Relaxed structures from a DFT study of an N vacancy near the interface of Si3N4 on the polar faces of GaN

They can include metastable forms and reference structures, such as a clean host or a free molecule. Learned potentials proposed many of the starting structures, and made any amorphous part.

A periodic cell (Ga75H21N145Si50, charge +1), relaxed in HSE06:
291
Lattice="11.4786 0 0 -0.4415 11.4701 0 -0.2932 -0.2245 23.9293" pbc="T T T"
H 7.243 10.302 0.023
N 10.161 1.233 0.446
N 0.028 6.63 0.545
N 9.186 4.408 0.689
N 6.995 1.968 0.823
N 3.838 2.717 0.835
N 0.76 3.57 0.838
N 6.129 4.985 0.76
N 2.164 8.857 0.845
N 10.537 9.634 0.797
N 4.304 11.089 0.775
N 1.685 0.435 0.867
N 3.051 5.782 0.915
N 8.309 7.36 0.937
N 5.265 8.081 0.9
N 7.417 10.404 1.011
Ga 8.742 2.499 1.243
Ga 10.137 7.837 1.347
Ga 9.229 10.976 1.311
Ga 6.527 0.271 1.443
Ga 3.379 0.903 1.446
Ga 0.4 1.683 1.354
Ga 5.69 3.176 1.401
Ga 10.951 4.881 1.41
Ga 7.843 5.561 1.449
Ga 4.758 6.264 1.412
Ga 1.772 7.032 1.363
Ga 0.839 10.186 1.389
Ga 2.581 4.077 1.462
Ga 3.918 9.341 1.489
Ga 6.999 8.618 1.558
N 0.353 1.746 3.338
N 8.8 2.506 3.271
N 10.109 7.842 3.334
N 9.22 10.937 3.299
N 6.533 0.194 3.401
N 3.477 0.947 3.402
N 5.653 3.262 3.367
N 2.569 3.997 3.409
N 10.969 4.841 3.355
N 7.874 5.549 3.376
N 4.816 6.318 3.389
N 1.68 7.088 3.383
N 3.907 9.362 3.413
N 0.813 10.124 3.367
N 7.004 8.612 3.466
Ga 7.011 1.996 3.946
Ga 1.684 0.456 3.975
Ga 10.091 1.237 3.987
Ga 3.904 2.73 4.023
Ga 0.807 3.506 3.989
Ga 9.203 4.266 3.971
Ga 6.1 5.027 4.014
Ga 3.028 5.799 3.964
Ga -0.056 6.602 4.018
Ga 8.343 7.33 4.008
Ga 2.122 8.871 4.016
Ga 10.531 9.654 3.969
Ga 7.455 10.429 4.003
Ga 5.229 8.084 4.053
Ga 4.345 11.158 4.051
N 7.01 1.988 5.924
N 0.809 3.525 5.948
N 9.22 4.285 5.927
N 3.007 5.803 5.939
N 10.536 9.634 5.932
N 1.687 0.46 5.955
N 10.096 1.22 5.954
N 3.901 2.743 5.975
N 6.112 5.032 5.958
N 8.357 7.334 5.953
N 5.229 8.092 5.989
N 2.12 8.87 5.968
N 7.457 10.411 5.957
N 4.341 11.156 5.996
Ga 6.56 0.209 6.597
Ga 3.448 0.965 6.621
Ga 0.378 1.725 6.625
Ga 8.76 2.483 6.585
Ga 5.673 3.239 6.591
Ga 2.582 4.017 6.603
Ga 10.968 4.75 6.597
Ga 7.876 5.548 6.568
Ga 4.789 6.299 6.6
Ga 1.757 7.097 6.601
Ga 10.082 7.897 6.604
Ga 7.002 8.629 6.579
Ga 3.904 9.373 6.615
Ga 0.81 10.16 6.625
Ga 9.211 10.912 6.614
N 8.76 2.497 8.532
N 5.667 3.235 8.539
N 10.992 4.801 8.523
N 7.876 5.562 8.497
N 4.784 6.286 8.541
N 1.706 7.083 8.518
N 10.114 7.893 8.531
N 6.998 8.624 8.517
N 3.89 9.352 8.548
N 6.549 0.192 8.556
N 3.446 0.963 8.573
N 0.387 1.731 8.59
N 2.578 4.017 8.553
N 0.815 10.147 8.586
N 9.216 10.904 8.568
Ga 9.196 4.298 9.13
Ga -0.056 6.599 9.149
Ga 8.328 7.348 9.123
Ga 5.234 8.079 9.145
Ga 10.086 1.226 9.197
Ga 6.991 1.977 9.19
Ga 3.9 2.745 9.219
Ga 0.84 3.51 9.243
Ga 6.123 5.012 9.162
Ga 3.016 5.791 9.203
Ga 2.133 8.866 9.225
Ga 7.442 10.396 9.195
Ga 4.32 11.139 9.18
Ga 1.708 0.443 9.284
Ga 10.549 9.684 9.292
N 9.204 4.338 11.046
N 8.348 7.374 11.03
N 10.063 1.24 11.132
N 6.143 4.98 11.107
N 3.004 5.802 11.141
N -0.059 6.631 11.056
N 5.247 8.042 11.075
N 4.28 11.087 11.112
N 6.994 1.96 11.152
N 3.897 2.754 11.169
N 0.829 3.529 11.228
N 2.145 8.827 11.173
N 7.429 10.392 11.159
N 1.715 0.422 11.253
N 10.553 9.737 11.312
Ga 6.476 0.156 11.721
Ga 8.774 2.562 11.699
Ga 10.962 4.864 11.661
Ga 7.873 5.62 11.718
Ga 4.799 6.247 11.711
Ga 10.091 7.894 11.739
Ga 6.999 8.582 11.707
Ga 0.353 1.709 11.844
Ga 5.666 3.212 11.781
Ga 1.675 7.049 11.823
Ga 3.933 9.276 11.753
Ga 3.487 0.957 11.864
Ga 2.607 4.05 11.927
Ga 9.125 11 11.873
Ga 0.931 10.101 12.012
H 3.715 1.101 13.441
H 0.218 1.52 13.386
N 8.95 2.948 13.547
N 6.111 0.016 13.554
N 10.8 5.193 13.587
N 8.089 5.767 13.628
N 5.017 6.089 13.602
N 9.994 7.809 13.629
N 6.983 8.267 13.591
N 1.397 7.129 13.738
N 4.058 8.671 13.738
N 2.95 4.274 13.799
N 9.032 -0.006 13.934
N 5.579 3.124 13.872
H -0.014 4.53 14.014
N 1.565 9.811 13.955
H 6.548 3.381 14.09
Si 9.159 4.567 14.081
H 4.265 9.603 14.127
Si 8.4 7.408 14.153
Si 5.495 7.598 14.195
Si -0.22 6.831 14.268
Si 4.553 4.639 14.363
H 0.46 2.652 14.469
Si 2.382 8.334 14.483
H 9.328 10.972 14.489
Si 5.621 1.337 14.597
Si 6.966 11.178 14.624
Si 8.849 1.715 14.714
N 0.559 3.399 15.157
N 7.272 1.372 15.29
Si 2.18 3.909 15.274
Si 0.901 10.595 15.253
N 1.53 0.801 15.508
N 9.211 4.32 15.744
N 10.678 10.646 15.675
N 3.372 2.741 15.847
N 4.666 0.468 15.904
N 10.112 1.835 15.905
N 5.694 7.644 15.904
N 8.467 7.849 15.857
N 6.592 10.171 15.925
N -0.391 6.78 16.014
N 4.703 4.829 16.092
Si 10.621 3.458 16.175
N 2.807 8.039 16.168
Si -0.09 0.801 16.282
Si 3.028 1.179 16.28
H 9.044 5.103 16.36
N 1.951 5.253 16.404
Si 7.038 8.584 16.438
Si 9.805 7.577 16.899
Si 4.378 7.926 16.9
N 1.29 10.021 16.89
Si 5.276 10.864 16.919
Si 4.535 3.338 16.987
H 6.417 2.051 17.073
Si 3.445 5.392 17.206
Si 0.494 5.748 17.156
Si -0.362 10.193 17.295
N 4.247 9.576 17.52
N 11.072 4.212 17.616
Si 2.514 9.162 17.596
N 5.688 2.352 17.723
H 6.81 6.046 17.849
N 2.593 1.355 17.925
N 10.303 8.909 17.935
N -0.139 0.309 18.001
N 9.402 6.427 18.091
N 4.064 6.698 18.102
N 6.846 0.117 18.174
N 3.5 4.002 18.206
N 7.085 8.766 18.152
H 2.046 0.615 18.334
N 0.605 6.746 18.588
H 8.748 2.142 18.672
Si 7.932 5.988 18.801
Si 2.678 2.726 18.94
Si 7.37 10.359 18.877
N 9.657 2.207 19.119
Si 10.067 3.888 19.054
Si 5.904 1.273 19.154
N 8.361 4.425 19.346
N 2.113 8.845 19.331
Si 10.369 0.681 19.416
Si 10.569 6.512 19.376
N 8.981 10.671 19.496
Si 10.111 9.295 19.634
Si 6.504 8.122 19.715
Si 4.279 6.276 19.823
Si 1.606 7.265 19.934
N 4.982 -0.072 19.956
N 1.308 3.03 19.971
N 3.821 2.288 20.121
N 10.936 4.978 20.08
N 5.43 4.902 20.183
N 2.566 5.861 20.272
N 7.5 6.858 20.25
N 9.898 7.773 20.319
N 4.898 7.923 20.269
N 6.644 9.75 20.316
N 6.401 2.476 20.367
Si 7.113 4.042 20.438
N 2.143 0.318 20.505
Si 1.132 4.658 20.612
N -0.023 9.888 20.584
Si 1.721 10.062 20.572
Si 3.776 0.727 20.799
Si 4.899 3.361 20.756
Si 4.787 9.736 20.798
N 10.994 0.935 21.137
Si 1.135 1.6 21.052
H -0.381 10.699 21.101
Si 8.692 7.373 21.468
H 0.151 8.222 21.498
N 0.697 7.363 21.551
N 3.143 9.884 21.667
Si 7.266 10.087 21.913
N 8.374 0.275 22.151
N 7.365 4.3 22.178
N 0.777 4.829 22.325
N 8.201 8.738 22.331
N 4.518 3.631 22.415
N 9.546 6.026 22.366
N 5.535 10.143 22.401
H 7.567 0.824 22.461
N 4.075 0.935 22.476
Si 9.81 1.255 22.495
N 1.674 2.299 22.542
N 10.122 3.031 22.529
H 5.489 6.12 22.565
Si -0.168 6.233 22.633
Si 8.971 4.395 22.835
Si 5.786 4.721 22.932
Si 4.055 10.824 22.949
Si 3.427 2.403 23.04
Si 0.379 3.351 23.04
H 10.17 9.388 23.707
H 5.014 7.912 23.811
H 1.924 8.628 23.754
H 7.971 7.301 23.856

A periodic cell (Ga75H21N145Si50, net moment 1 μB), relaxed in HSE06:
291
Lattice="11.4786 0 0 -0.4415 11.4701 0 -0.2932 -0.2245 23.9293" pbc="T T T"
H 7.248 10.263 0.03
N 10.16 1.214 0.44
N 0.026 6.61 0.542
N 9.167 4.388 0.671
N 6.985 1.95 0.812
N 3.836 2.705 0.836
N 0.767 3.546 0.82
N 6.124 4.975 0.765
N 10.539 9.609 0.813
N 4.3 11.072 0.777
N 1.688 0.414 0.853
N 3.044 5.775 0.908
N 8.319 7.349 0.95
N 5.271 8.065 0.918
N 2.161 8.833 0.862
N 7.417 10.383 1.017
Ga 8.732 2.48 1.245
Ga 9.232 10.953 1.323
Ga 6.527 0.253 1.448
Ga 0.403 1.663 1.351
Ga 5.688 3.163 1.409
Ga 10.941 4.844 1.381
Ga 4.745 6.252 1.434
Ga 1.756 7.01 1.402
Ga 10.151 7.811 1.391
Ga 0.842 10.169 1.402
Ga 3.375 0.891 1.453
Ga 2.579 4.072 1.468
Ga 7.842 5.553 1.458
Ga 3.916 9.323 1.503
Ga 7.007 8.598 1.585
N 0.354 1.716 3.328
N 8.786 2.476 3.262
N 10.944 4.76 3.282
N 9.223 10.915 3.303
N 6.531 0.177 3.403
N 3.477 0.941 3.405
N 5.652 3.255 3.371
N 2.566 3.994 3.411
N 7.868 5.543 3.381
N 4.798 6.309 3.407
N 1.644 7.063 3.405
N 10.134 7.804 3.362
N 3.906 9.348 3.422
N 0.818 10.112 3.372
N 7.014 8.593 3.489
Ga 1.685 0.441 3.987
Ga 10.09 1.22 3.987
Ga 7.005 1.982 3.955
Ga 3.899 2.73 4.029
Ga 0.799 3.482 3.977
Ga 9.192 4.241 3.96
Ga 6.095 5.026 4.026
Ga 3.001 5.802 4.004
Ga 8.372 7.318 4.044
Ga 2.113 8.846 4.034
Ga 10.54 9.628 3.988
Ga 7.459 10.416 4.015
Ga -0.084 6.476 4.1
Ga 5.232 8.075 4.071
Ga 4.341 11.147 4.06
N 7.004 1.991 5.929
N 0.814 3.503 5.934
N 9.191 4.269 5.912
N 10.544 9.68 5.941
N 1.696 0.475 5.961
N 10.092 1.229 5.952
N 3.901 2.765 5.979
N 6.103 5.054 5.969
N 2.951 5.852 5.973
N 8.433 7.347 5.987
N 5.251 8.1 6.005
N 2.151 8.913 5.976
N 7.461 10.415 5.967
N 4.349 11.172 6.003
Ga 10.982 4.831 6.458
Ga 6.565 0.214 6.602
Ga 3.452 0.983 6.621
Ga 0.377 1.737 6.62
Ga 8.761 2.493 6.581
Ga 5.676 3.256 6.591
Ga 2.566 4.044 6.597
Ga 7.889 5.566 6.564
Ga 4.756 6.316 6.608
Ga 1.629 7.17 6.641
Ga 10.232 7.904 6.649
Ga 7.043 8.621 6.587
Ga 3.918 9.383 6.62
Ga 0.823 10.177 6.628
Ga 9.217 10.921 6.616
N 8.765 2.514 8.532
N 5.671 3.249 8.542
N 11 4.841 8.454
N 7.881 5.58 8.499
N 7.002 8.638 8.528
N 6.556 0.207 8.564
N 3.453 0.981 8.577
N 0.39 1.748 8.591
N 2.583 4.035 8.553
N 4.791 6.3 8.552
N 1.731 7.11 8.576
N 10.108 7.932 8.595
N 3.901 9.372 8.559
N 0.822 10.169 8.6
N 9.22 10.924 8.576
Ga 9.223 4.324 9.096
Ga -0.049 6.622 9.144
Ga 8.335 7.366 9.129
Ga 5.239 8.093 9.146
Ga 10.089 1.244 9.192
Ga 6.999 1.994 9.186
Ga 3.9 2.765 9.213
Ga 0.829 3.547 9.205
Ga 6.133 5.028 9.156
Ga 3.022 5.811 9.207
Ga 2.143 8.887 9.239
Ga 7.45 10.408 9.194
Ga 4.327 11.157 9.18
Ga 1.712 0.465 9.283
Ga 10.554 9.706 9.304
N 9.214 4.351 11.029
N 8.347 7.385 11.043
N 10.068 1.253 11.132
N 6.149 4.992 11.107
N -0.056 6.642 11.063
N 5.25 8.055 11.083
N 4.286 11.103 11.116
N 6.999 1.973 11.154
N 3.9 2.769 11.169
N 0.83 3.548 11.21
N 3.012 5.813 11.152
N 2.151 8.848 11.192
N 7.435 10.403 11.164
N 1.723 0.442 11.263
N 10.559 9.757 11.333
Ga 6.483 0.168 11.717
Ga 8.781 2.579 11.687
Ga 10.966 4.877 11.653
Ga 7.882 5.627 11.709
Ga 4.806 6.257 11.71
Ga 10.094 7.906 11.735
Ga 7.002 8.594 11.711
Ga 0.358 1.733 11.832
Ga 5.671 3.226 11.773
Ga 1.679 7.063 11.818
Ga 3.938 9.291 11.756
Ga 3.497 0.975 11.859
Ga 2.606 4.063 11.917
Ga 9.131 11.014 11.871
Ga 0.934 10.12 12.017
H 3.759 1.125 13.445
H 0.222 1.553 13.377
N 8.95 2.954 13.542
N 6.111 0.011 13.55
N 10.801 5.197 13.586
N 8.09 5.771 13.626
N 5.018 6.092 13.606
N 9.995 7.814 13.632
N 6.983 8.273 13.599
N 1.398 7.134 13.741
N 4.059 8.675 13.747
N 2.948 4.275 13.799
N 9.028 0.003 13.938
N 5.577 3.13 13.87
H -0.012 4.534 14.009
N 1.571 9.817 13.965
H 6.545 3.384 14.093
Si 9.159 4.572 14.076
H 4.267 9.606 14.135
Si 8.401 7.411 14.15
Si 5.495 7.601 14.197
Si -0.219 6.835 14.265
Si 4.551 4.641 14.359
H 0.455 2.658 14.462
Si 2.383 8.338 14.484
H 9.324 10.979 14.488
Si 5.606 1.336 14.581
Si 6.962 11.184 14.624
Si 8.841 1.721 14.708
N 0.557 3.398 15.158
N 7.262 1.378 15.284
Si 2.178 3.909 15.271
Si 0.899 10.595 15.259
N 1.523 0.802 15.51
N 9.208 4.321 15.741
N 10.675 10.644 15.679
N 3.368 2.738 15.845
N 4.661 0.463 15.901
N 10.106 1.835 15.903
N 5.692 7.644 15.907
N 8.466 7.85 15.857
N 6.59 10.173 15.926
N -0.392 6.78 16.014
N 4.7 4.826 16.09
Si 10.617 3.458 16.17
N 2.804 8.038 16.173
Si -0.097 0.802 16.282
Si 3.024 1.176 16.278
H 9.044 5.105 16.356
N 1.948 5.25 16.405
Si 7.037 8.585 16.437
Si 9.804 7.576 16.898
Si 4.376 7.925 16.902
N 1.288 10.024 16.898
Si 5.273 10.863 16.917
Si 4.532 3.335 16.983
H 6.411 2.044 17.065
Si 3.442 5.388 17.205
Si 0.49 5.745 17.155
Si -0.365 10.194 17.299
N 4.245 9.575 17.522
N 11.066 4.209 17.613
Si 2.511 9.159 17.598
N 5.684 2.347 17.718
H 6.809 6.048 17.842
N 2.594 1.351 17.923
N 10.302 8.908 17.936
N -0.145 0.311 18.002
N 9.399 6.426 18.09
N 4.062 6.694 18.101
N 6.844 0.115 18.174
N 3.498 3.997 18.204
N 7.082 8.764 18.151
H 2.051 0.608 18.335
N 0.6 6.741 18.587
H 8.733 2.139 18.688
Si 7.929 5.987 18.797
Si 2.677 2.721 18.938
Si 7.366 10.356 18.877
Si 10.06 3.885 19.049
N 9.649 2.204 19.119
Si 5.899 1.271 19.151
N 8.354 4.422 19.338
N 2.111 8.838 19.331
Si 10.364 0.679 19.418
Si 10.566 6.507 19.376
N 8.977 10.667 19.495
Si 10.107 9.29 19.636
Si 6.502 8.118 19.715
Si 4.275 6.271 19.821
Si 1.601 7.258 19.935
N 4.981 -0.076 19.953
N 1.303 3.023 19.963
N 3.819 2.281 20.119
N 10.93 4.971 20.075
N 5.423 4.896 20.176
N 7.497 6.853 20.247
N 2.563 5.854 20.268
N 9.893 7.768 20.318
N 4.895 7.918 20.267
N 6.641 9.746 20.316
N 6.397 2.474 20.361
Si 7.105 4.043 20.433
N 2.142 0.309 20.498
Si 1.126 4.65 20.608
N -0.025 9.881 20.583
Si 1.72 10.054 20.571
Si 3.775 0.719 20.8
Si 4.895 3.356 20.757
Si 4.784 9.732 20.799
Si 1.134 1.591 21.045
N 10.992 0.926 21.133
H -0.382 10.694 21.099
N 0.693 7.352 21.548
Si 8.689 7.364 21.47
H 0.148 8.211 21.499
N 3.141 9.878 21.664
Si 7.261 10.082 21.916
N 8.369 0.268 22.148
N 7.356 4.297 22.17
N 0.773 4.818 22.318
N 8.197 8.731 22.326
N 4.514 3.621 22.415
N 9.542 6.014 22.359
N 5.53 10.136 22.399
H 7.567 0.812 22.479
N 4.074 0.924 22.475
Si 9.807 1.243 22.501
N 1.679 2.289 22.528
N 10.12 3.019 22.521
H 5.479 6.108 22.567
Si -0.17 6.222 22.642
Si 8.962 4.383 22.83
Si 5.78 4.712 22.942
Si 3.426 2.392 23.044
Si 0.381 3.336 23.031
Si 4.051 10.813 22.955
H 10.171 9.352 23.724
H 5.024 7.892 23.83
H 1.919 8.591 23.771
H 7.991 7.295 23.871

A periodic cell (Ga75H21N145Si50, charge -1), relaxed in HSE06:
291
Lattice="11.4786 0 0 -0.4415 11.4701 0 -0.2932 -0.2245 23.9293" pbc="T T T"
H 7.182 10.339 0.014
N 10.145 1.259 0.445
N 0.004 6.655 0.523
N 9.179 4.429 0.693
N 10.521 9.688 0.725
N 6.987 1.981 0.828
N 3.826 2.726 0.845
N 0.74 3.592 0.847
N 6.106 4.99 0.768
N 4.285 11.091 0.785
N 1.669 0.45 0.86
N 3.013 5.8 0.912
N 8.235 7.361 0.864
N 5.219 8.09 0.901
N 2.13 8.859 0.861
N 7.388 10.42 0.997
Ga 10.067 7.889 1.242
Ga 8.73 2.53 1.278
Ga 9.204 10.996 1.302
Ga 0.389 1.7 1.376
Ga 5.678 3.185 1.427
Ga 4.72 6.272 1.434
Ga 1.724 7.039 1.428
Ga 0.815 10.198 1.398
Ga 6.511 0.288 1.47
Ga 3.357 0.911 1.466
Ga 2.565 4.095 1.486
Ga 10.943 4.921 1.457
Ga 7.826 5.574 1.462
Ga 6.961 8.63 1.544
Ga 3.876 9.344 1.519
N 9.992 7.948 3.158
N 0.345 1.762 3.345
N 8.794 2.549 3.292
N 9.184 10.987 3.275
N 6.507 0.214 3.416
N 3.462 0.949 3.412
N 5.645 3.269 3.38
N 2.564 3.997 3.417
N 10.971 4.905 3.382
N 7.864 5.561 3.375
N 4.791 6.318 3.395
N 1.606 7.072 3.411
N 6.948 8.638 3.443
N 3.86 9.359 3.437
N 0.796 10.128 3.364
Ga 10.489 9.681 3.934
Ga 1.667 0.452 3.996
Ga 10.081 1.264 3.999
Ga 7.014 2.015 3.973
Ga 3.896 2.732 4.042
Ga 0.792 3.538 4.022
Ga 9.237 4.316 4.024
Ga 6.096 5.04 4.031
Ga 2.989 5.806 4.005
Ga 8.311 7.366 3.976
Ga 7.435 10.44 3.999
Ga -0.228 6.766 4.135
Ga 5.196 8.086 4.067
Ga 2.066 8.829 4.067
Ga 4.32 11.149 4.072
N 7.048 1.993 5.943
N 8.287 7.357 5.919
N 10.502 9.699 5.896
N 7.442 10.417 5.949
N 1.703 0.403 5.967
N 10.098 1.231 5.96
N 3.943 2.697 5.989
N 0.87 3.428 5.962
N 9.349 4.341 5.975
N 6.163 5.014 5.969
N 3.098 5.739 5.953
N 5.213 8.083 5.998
N 2.06 8.729 6.014
N 4.332 11.112 6.014
Ga 10.161 7.815 6.317
Ga 6.557 0.204 6.594
Ga 3.452 0.93 6.628
Ga 0.397 1.689 6.625
Ga 8.82 2.541 6.59
Ga 5.703 3.233 6.597
Ga 2.619 3.976 6.605
Ga 7.941 5.558 6.554
Ga 4.82 6.278 6.603
Ga 6.991 8.629 6.569
Ga 3.841 9.304 6.619
Ga 0.795 10.088 6.607
Ga 9.202 10.918 6.6
Ga -0.235 4.886 6.671
Ga 1.618 6.822 6.663
N 10.16 7.845 8.406
N 8.778 2.478 8.545
N 7.907 5.545 8.498
N 7.014 8.611 8.516
N 6.56 0.18 8.56
N 3.46 0.941 8.587
N 0.41 1.694 8.605
N 5.689 3.22 8.553
N 2.605 3.987 8.575
N 11.019 4.735 8.633
N 4.817 6.265 8.555
N 1.765 7.061 8.61
N 3.907 9.335 8.56
N 0.835 10.119 8.586
N 9.224 10.887 8.566
Ga 9.228 4.279 9.131
Ga -0.028 6.572 9.127
Ga 8.388 7.341 9.059
Ga 5.254 8.059 9.137
Ga 10.106 1.205 9.19
Ga 7.015 1.961 9.183
Ga 3.922 2.724 9.22
Ga 6.16 5.003 9.153
Ga 3.048 5.767 9.22
Ga 2.152 8.833 9.223
Ga 10.558 9.619 9.209
Ga 7.454 10.379 9.177
Ga 4.335 11.117 9.171
Ga 1.719 0.408 9.28
Ga 0.865 3.473 9.265
N 8.373 7.367 10.998
N 10.081 1.227 11.136
N 9.209 4.321 11.065
N 6.164 4.969 11.111
N -0.049 6.624 11.061
N 5.264 8.027 11.079
N 4.299 11.072 11.115
N 7.011 1.943 11.159
N 3.919 2.736 11.182
N 3.029 5.777 11.168
N 2.163 8.819 11.19
N 7.441 10.378 11.154
N 1.736 0.407 11.27
N 0.853 3.502 11.266
N 10.569 9.716 11.284
Ga 10.978 4.851 11.636
Ga 6.493 0.14 11.716
Ga 8.79 2.546 11.699
Ga 7.896 5.616 11.698
Ga 4.821 6.231 11.71
Ga 10.106 7.881 11.723
Ga 7.021 8.564 11.685
Ga 3.948 9.261 11.743
Ga 5.689 3.204 11.771
Ga 1.689 7.035 11.809
Ga 9.149 10.975 11.827
Ga 3.511 0.941 11.858
Ga 0.369 1.688 11.857
Ga 2.626 4.031 11.934
Ga 0.937 10.084 11.992
H 0.216 1.487 13.401
H 3.783 1.104 13.451
N 6.117 -0.003 13.553
N 8.957 2.939 13.553
N 10.809 5.189 13.582
N 8.101 5.768 13.621
N 5.034 6.079 13.61
N 10.003 7.81 13.626
N 6.993 8.263 13.585
N 1.407 7.12 13.741
N 4.067 8.66 13.745
N 2.962 4.266 13.813
N 9.03 -0.007 13.944
N 5.585 3.119 13.879
H -0.002 4.529 14.001
N 1.572 9.803 13.966
H 6.555 3.369 14.101
Si 9.169 4.563 14.067
Si 8.409 7.405 14.144
H 4.275 9.595 14.123
Si 5.506 7.593 14.19
Si -0.213 6.826 14.257
Si 4.564 4.632 14.366
H 0.462 2.648 14.465
Si 2.388 8.328 14.479
H 9.328 10.967 14.485
Si 5.608 1.325 14.578
Si 6.968 11.176 14.625
Si 8.846 1.705 14.714
N 0.564 3.388 15.162
N 7.264 1.368 15.288
Si 2.185 3.903 15.277
Si 0.906 10.588 15.258
N 1.533 0.795 15.516
N 9.215 4.321 15.737
N 10.684 10.643 15.682
N 4.664 0.459 15.908
N 10.11 1.831 15.912
N 3.372 2.734 15.858
N 5.7 7.642 15.905
N 8.472 7.851 15.854
N 6.595 10.17 15.931
N -0.387 6.78 16.011
N 4.707 4.824 16.098
Si 10.621 3.455 16.169
N 2.811 8.035 16.173
Si -0.089 0.8 16.283
Si 3.03 1.172 16.287
H 9.058 5.111 16.346
N 1.952 5.247 16.409
Si 7.043 8.583 16.438
Si 9.81 7.577 16.894
Si 4.383 7.924 16.898
N 1.295 10.021 16.9
Si 5.277 10.862 16.919
Si 4.534 3.335 16.99
H 6.408 2.039 17.066
Si 3.447 5.389 17.209
Si 0.494 5.747 17.153
Si -0.356 10.195 17.301
N 4.252 9.572 17.524
N 11.069 4.211 17.612
Si 2.518 9.157 17.599
N 5.688 2.348 17.723
H 6.815 6.047 17.84
N 2.593 1.352 17.932
N 10.304 8.911 17.934
N -0.139 0.311 18.007
N 9.403 6.428 18.089
N 4.067 6.696 18.103
N 6.842 0.119 18.178
N 3.5 4 18.21
N 7.086 8.767 18.153
H 2.043 0.613 18.343
N 0.606 6.747 18.584
H 8.741 2.142 18.679
Si 7.932 5.991 18.798
Si 2.678 2.725 18.946
Si 7.366 10.361 18.878
Si 10.063 3.891 19.05
N 9.654 2.208 19.117
Si 5.898 1.278 19.158
N 8.357 4.428 19.346
N 2.112 8.846 19.334
Si 10.368 0.685 19.423
Si 10.572 6.513 19.374
N 8.977 10.674 19.495
Si 10.107 9.297 19.633
Si 6.502 8.127 19.719
Si 4.278 6.277 19.825
Si 1.603 7.265 19.936
N 4.976 -0.067 19.957
N 1.308 3.031 19.974
N 3.826 2.287 20.12
N 10.936 4.977 20.072
N 5.426 4.903 20.18
N 7.498 6.86 20.245
N 2.566 5.862 20.27
N 9.897 7.774 20.311
N 4.896 7.926 20.271
N 6.635 9.757 20.315
N 6.4 2.483 20.368
Si 7.111 4.05 20.447
N 2.137 0.323 20.513
Si 1.127 4.658 20.617
N -0.027 9.894 20.58
Si 1.719 10.065 20.576
Si 3.772 0.729 20.809
Si 4.897 3.364 20.763
Si 4.782 9.744 20.803
N 10.987 0.94 21.142
Si 1.128 1.605 21.064
H -0.385 10.707 21.096
N 0.695 7.363 21.541
Si 8.694 7.373 21.464
H 0.149 8.222 21.491
N 3.14 9.892 21.667
Si 7.262 10.097 21.913
N 8.367 0.284 22.153
N 7.357 4.309 22.183
N 0.771 4.834 22.322
N 9.543 6.029 22.349
N 8.2 8.748 22.301
N 4.509 3.633 22.416
N 5.527 10.154 22.399
H 7.567 0.819 22.506
N 4.068 0.94 22.483
Si 9.8 1.271 22.517
N 1.666 2.31 22.548
N 10.115 3.045 22.524
H 5.478 6.116 22.563
Si -0.169 6.239 22.646
Si 8.965 4.406 22.85
Si 5.775 4.722 22.952
Si 4.047 10.829 22.967
Si 3.418 2.408 23.057
Si 0.369 3.364 23.057
H 10.194 9.503 23.637
H 7.836 7.264 23.788
H 4.948 7.914 23.812
H 1.894 8.604 23.772
